Relaxed point defects in ZnTi6N4 (Cmcm)

Each is one defect in a periodic cell, named by the atoms that it adds and removes. Nearby atoms may have rearranged, and its site needn't be the most stable one. Unless it was free, the lattice is the bulk crystal's, which may come from another functional.

One interstitial N atom (N41Ti60Zn10), relaxed in r2SCAN with the lattice free:
111
Lattice="7.6455 -5.0949 0 7.6455 5.0949 0 0 0 15.9803" pbc="T T T"
Ti 6.126 -0.002 0.007
Ti 9.176 -0.003 0.004
Ti 12.226 -0.002 0.007
Ti 3.081 0.002 0.053
Ti 15.271 0.002 0.053
N 6.106 -3.682 0.64
N 4.6 1.413 0.64
N 7.645 1.405 0.635
N 10.707 1.405 0.635
N 9.176 -3.683 0.656
Ti 4.591 -2.249 1.275
Ti 7.648 -2.248 1.28
Ti 10.704 -2.248 1.28
Ti 6.115 2.846 1.275
Ti 9.176 2.835 1.307
N 6.12 -0.926 1.934
N 9.176 -0.927 1.932
N 12.232 -0.926 1.934
N 3.064 -0.929 1.951
N 7.642 4.166 1.951
Ti 1.53 0.373 2.371
Ti 4.594 0.372 2.36
Ti 7.649 0.37 2.353
Ti 10.703 0.37 2.353
Ti 13.758 0.372 2.36
Zn 7.641 -3.438 3.989
Ti 3.061 -1.419 3.989
Ti 6.121 -1.414 3.989
Ti 9.176 -1.414 3.989
Ti 12.23 -1.414 3.989
Zn 9.176 1.646 3.989
Zn 3.066 1.656 3.989
Zn 6.12 1.651 3.989
Zn 12.232 1.651 3.989
Ti 7.645 3.676 3.989
Ti 1.53 0.372 5.606
Ti 4.594 0.372 5.617
Ti 7.649 0.37 5.624
Ti 10.703 0.37 5.624
Ti 13.758 0.372 5.617
N 3.064 -0.929 6.027
N 6.12 -0.927 6.043
N 9.176 -0.927 6.045
N 12.232 -0.926 6.043
N 7.642 4.166 6.027
Ti 4.591 -2.249 6.702
Ti 7.648 -2.248 6.698
Ti 10.704 -2.248 6.698
Ti 6.115 2.846 6.702
Ti 9.176 2.835 6.67
N 6.106 -3.682 7.338
N 9.176 -3.683 7.321
N 4.6 1.413 7.338
N 7.645 1.405 7.343
N 10.707 1.405 7.343
Ti 3.081 0.002 7.924
Ti 15.271 0.002 7.924
Ti 6.126 -0.002 7.97
Ti 9.176 -0.004 7.973
Ti 12.226 -0.002 7.97
N 9.176 3.656 8.496
N 4.588 -1.404 8.589
N 7.643 -1.407 8.592
N 10.709 -1.407 8.592
N 6.118 3.69 8.589
Ti 6.115 -2.849 9.227
Ti 9.176 -2.816 9.191
Ti 4.591 2.246 9.227
Ti 7.662 2.25 9.224
Ti 10.69 2.25 9.224
N 7.624 -4.149 9.852
N 3.082 0.946 9.852
N 6.131 0.939 9.906
N 9.176 0.929 9.899
N 12.221 0.939 9.906
Ti 1.53 -0.324 10.137
Ti 4.619 -0.372 10.309
Ti 7.655 -0.37 10.324
Ti 10.697 -0.37 10.324
Ti 13.733 -0.372 10.309
Ti 7.67 -3.77 11.979
Zn 6.149 -1.656 11.979
Zn 9.176 -1.685 11.979
Zn 12.203 -1.656 11.979
Zn 3.035 -1.615 11.979
N 1.53 0.075 11.979
Ti 3.036 1.325 11.979
Ti 6.167 1.437 11.979
Ti 9.176 1.376 11.979
Ti 12.184 1.437 11.979
Zn 7.671 3.479 11.979
Ti 4.619 -0.372 13.649
Ti 7.655 -0.37 13.633
Ti 10.697 -0.37 13.633
Ti 13.733 -0.372 13.649
Ti 1.53 -0.324 13.82
N 7.624 -4.149 14.105
N 3.082 0.946 14.105
N 6.131 0.939 14.051
N 9.176 0.929 14.058
N 12.221 0.939 14.051
Ti 6.115 -2.849 14.73
Ti 4.591 2.246 14.73
Ti 7.662 2.25 14.734
Ti 10.69 2.25 14.734
Ti 9.176 -2.816 14.767
N 4.588 -1.404 15.369
N 7.643 -1.407 15.365
N 10.709 -1.407 15.365
N 6.118 3.69 15.369
N 9.176 3.656 15.462
